Relaxed structures: R-3m PtCoO2(11-20) on C2/c LuNbO4(110)

2 cells of PtCoO2(11-20) on 2 of LuNbO4(110), with [1-10-1] along [1-10]; the film is strained by +3.7% and −0.7% in the plane and −1.0% along its normal. The learned potential PET-MAD placed the film on the substrate, for up to three pairs of terminations. DFT then relaxed up to 6 Å on each side of the interface, with the rest of the substrate held and the rest of the film rigid, and the same atoms of each slab alone.

The interface (18 Co, 16 Lu, 16 Nb, 100 O and 18 Pt atoms), relaxed in r2SCAN+rVV10:
168
Lattice="-2.3364 5.9421 0 -7.7014 -5.9421 0 0 0 44.8" pbc="T T F"
O -6.179 -0.088 7.11
O -1.161 -0.088 7.11
Lu -7.576 -1.725 7.643
Lu -2.557 -1.725 7.643
O -6.718 -3.754 7.728
O -4.036 2.189 7.728
O -6.474 2.716 8.046
O -1.455 2.716 8.046
Nb -7.928 -5.079 8.376
Nb -5.246 0.863 8.376
O -8.918 -0.456 8.729
O -3.899 -0.456 8.729
O -6.52 -1.672 9.401
O -3.837 4.271 9.401
Nb -5.32 -3.134 9.533
Nb -2.637 2.808 9.533
O -6.373 0.99 9.971
O -1.354 0.99 9.971
O -6.509 -4.338 10.421
O -3.826 1.604 10.421
O -4.173 -2.398 10.799
Lu -7.922 -0.463 10.815
Lu -2.903 -0.463 10.815
O -1.491 3.544 10.799
Lu -8.068 -3.948 11.994
O -6.819 -2.035 12.01
Lu -5.386 1.994 11.994
O -4.136 3.907 12.01
O -9.453 -0.109 12.428
O -4.435 -0.109 12.428
O -6.944 0.505 12.723
O -1.925 0.505 12.723
Nb -5.581 -1.422 13.229
Nb -2.899 4.52 13.229
O -4.37 -2.797 13.531
O -1.688 3.146 13.531
O -6.966 -3.868 13.947
O -4.283 2.074 13.947
Nb -8.091 0.7 14.25
Nb -3.072 0.7 14.25
O -6.728 -1.228 14.755
O -1.71 -1.228 14.755
O -9.238 -0.614 15.051
O -4.219 -0.614 15.051
Lu -8.264 -2.716 15.465
O -6.88 1.321 15.512
O -1.861 1.321 15.512
Lu -5.581 3.226 15.465
O -7.139 -4.277 16.609
O -4.456 1.666 16.609
Lu -5.755 -0.239 16.656
Lu -0.736 -0.239 16.656
O -4.781 -2.341 17.07
O -2.098 3.601 17.07
O -7.29 -1.727 17.365
O -2.271 -1.727 17.365
Nb -5.928 -3.655 17.871
Nb -3.245 2.288 17.871
O -7.053 0.913 18.173
O -2.034 0.913 18.173
O -9.648 -0.159 18.589
O -4.629 -0.159 18.589
Nb -8.437 -1.533 18.891
Nb -3.418 -1.533 18.891
O -7.074 -3.46 19.397
O -4.392 2.482 19.397
O -4.56 -2.829 19.685
O -1.873 3.093 19.701
O -7.206 -0.917 20.121
O -2.204 -0.924 20.147
Lu -5.938 0.992 20.106
Lu -0.92 0.983 20.113
Lu -6.104 -2.479 21.282
Lu -3.413 3.449 21.263
O -2.191 5.379 21.327
O -4.857 -0.552 21.37
O -7.591 1.402 21.502
O -2.535 1.327 21.609
O -7.657 -3.908 22.137
O -5.003 2.016 22.051
Nb -8.594 0.144 22.494
Nb -3.577 0.096 22.567
O -7.458 -1.34 22.72
O -2.472 -1.406 22.803
O -5.011 -2.435 23.344
O -2.363 3.386 23.252
Nb -0.973 2.225 23.742
Nb -5.957 2.265 23.66
O -7.126 0.865 24.04
O -9.63 0.313 24.08
O -4.641 0.399 24.15
O -2.057 0.769 24.261
Lu -6.229 -1.057 24.457
Lu -3.462 4.717 24.506
O -4.841 3.015 25.028
O -8.052 -2.531 25.084
Co -8.453 -1.23 26.526
Co -4.639 1.846 26.501
O -2.755 2.032 26.546
O -6.569 -1.044 26.605
O -6.497 1.661 26.571
O -2.685 4.688 26.552
Pt -5.327 -2.698 26.725
Pt -1.607 0.449 26.731
Pt -7.295 -4.125 27.914
O -8.514 -2.471 27.914
Pt -3.478 -1.153 27.894
O -8.448 0.134 27.876
Co -6.549 0.341 27.89
O -4.658 0.525 27.898
O -4.606 3.127 27.881
Co -2.717 3.315 27.875
Co -8.481 -1.15 29.303
O -6.589 -0.97 29.334
O -6.524 1.641 29.326
Co -4.632 1.826 29.299
O -2.743 2.015 29.313
O -2.674 4.619 29.322
Pt -5.389 -2.63 29.405
Pt -1.539 0.338 29.366
Pt -7.32 -4.124 30.706
O -8.517 -2.452 30.704
Pt -3.458 -1.139 30.699
O -8.452 0.155 30.7
Co -6.557 0.339 30.703
O -4.662 0.525 30.699
O -4.6 3.133 30.7
Co -2.708 3.314 30.7
Pt -5.39 -2.631 32.1
Co -8.482 -1.146 32.1
O -6.597 -0.965 32.101
Pt -1.54 0.34 32.1
O -6.517 1.645 32.101
Co -4.631 1.825 32.1
O -2.746 2.006 32.101
O -2.667 4.616 32.101
Pt -7.315 -4.117 33.46
O -8.522 -2.441 33.485
Pt -3.465 -1.146 33.46
O -8.443 0.149 33.486
Co -6.557 0.339 33.489
O -4.671 0.53 33.485
O -4.593 3.12 33.486
Co -2.706 3.31 33.489
Pt -5.39 -2.631 34.807
Pt -1.539 0.34 34.807
Co -8.483 -1.148 34.871
O -6.594 -0.956 34.871
O -6.521 1.635 34.87
Co -4.633 1.823 34.871
O -2.744 2.015 34.871
O -2.67 4.606 34.87
Pt -7.315 -4.119 36.271
O -8.535 -2.48 36.276
Pt -3.464 -1.148 36.271
O -8.432 0.184 36.277
Co -6.559 0.338 36.33
O -4.684 0.491 36.276
O -4.582 3.155 36.277
Co -2.708 3.309 36.33
Pt -5.39 -2.633 37.439
Pt -1.539 0.338 37.439
Co -8.485 -1.149 37.564
O -6.623 -1.07 37.609
O -6.495 1.744 37.611
Co -4.634 1.822 37.564
O -2.772 1.901 37.609
O -2.644 4.715 37.611

The strained slab of R-3m PtCoO2(11-20) alone (18 Co, 36 O and 18 Pt atoms), relaxed in r2SCAN+rVV10:
72
Lattice="-2.3364 5.9421 0 -7.7014 -5.9421 0 0 0 25.6" pbc="T T F"
Co -8.476 -1.155 7.318
O -6.612 -1.05 7.26
O -6.489 1.711 7.26
Co -4.626 1.816 7.318
O -2.762 1.921 7.26
O -2.639 4.682 7.26
Pt -5.383 -2.641 7.433
Pt -1.532 0.33 7.433
Pt -7.308 -4.126 8.588
O -8.52 -2.477 8.613
Pt -3.457 -1.155 8.588
O -8.432 0.167 8.613
Co -6.551 0.33 8.559
O -4.669 0.494 8.613
O -4.582 3.138 8.613
Co -2.7 3.301 8.559
Co -8.476 -1.155 10.018
O -6.585 -0.975 10.029
O -6.517 1.636 10.029
Co -4.625 1.816 10.018
O -2.735 1.996 10.029
O -2.666 4.607 10.029
Pt -5.383 -2.641 10.097
Pt -1.532 0.33 10.097
Pt -7.308 -4.126 11.4
O -8.509 -2.46 11.406
Pt -3.457 -1.155 11.4
O -8.443 0.15 11.406
Co -6.551 0.331 11.403
O -4.658 0.511 11.406
O -4.593 3.121 11.406
Co -2.7 3.302 11.403
Pt -5.384 -2.64 12.804
Co -8.475 -1.156 12.804
O -6.59 -0.974 12.805
Pt -1.533 0.331 12.804
O -6.511 1.636 12.805
Co -4.625 1.815 12.804
O -2.74 1.997 12.805
O -2.66 4.607 12.805
Pt -7.309 -4.126 14.165
O -8.515 -2.45 14.189
Pt -3.458 -1.155 14.165
O -8.437 0.14 14.19
Co -6.551 0.329 14.193
O -4.664 0.521 14.189
O -4.586 3.111 14.19
Co -2.7 3.3 14.193
Pt -5.384 -2.641 15.511
Pt -1.533 0.33 15.511
Co -8.477 -1.157 15.575
O -6.588 -0.965 15.575
O -6.515 1.625 15.575
Co -4.626 1.814 15.575
O -2.737 2.006 15.575
O -2.664 4.596 15.575
Pt -7.308 -4.128 16.976
O -8.528 -2.489 16.98
Pt -3.458 -1.157 16.976
O -8.426 0.174 16.981
Co -6.552 0.328 17.034
O -4.678 0.482 16.98
O -4.575 3.145 16.981
Co -2.701 3.299 17.034
Pt -5.383 -2.642 18.143
Pt -1.533 0.329 18.143
Co -8.478 -1.158 18.269
O -6.617 -1.079 18.313
O -6.488 1.735 18.315
Co -4.627 1.813 18.269
O -2.766 1.892 18.313
O -2.638 4.706 18.315
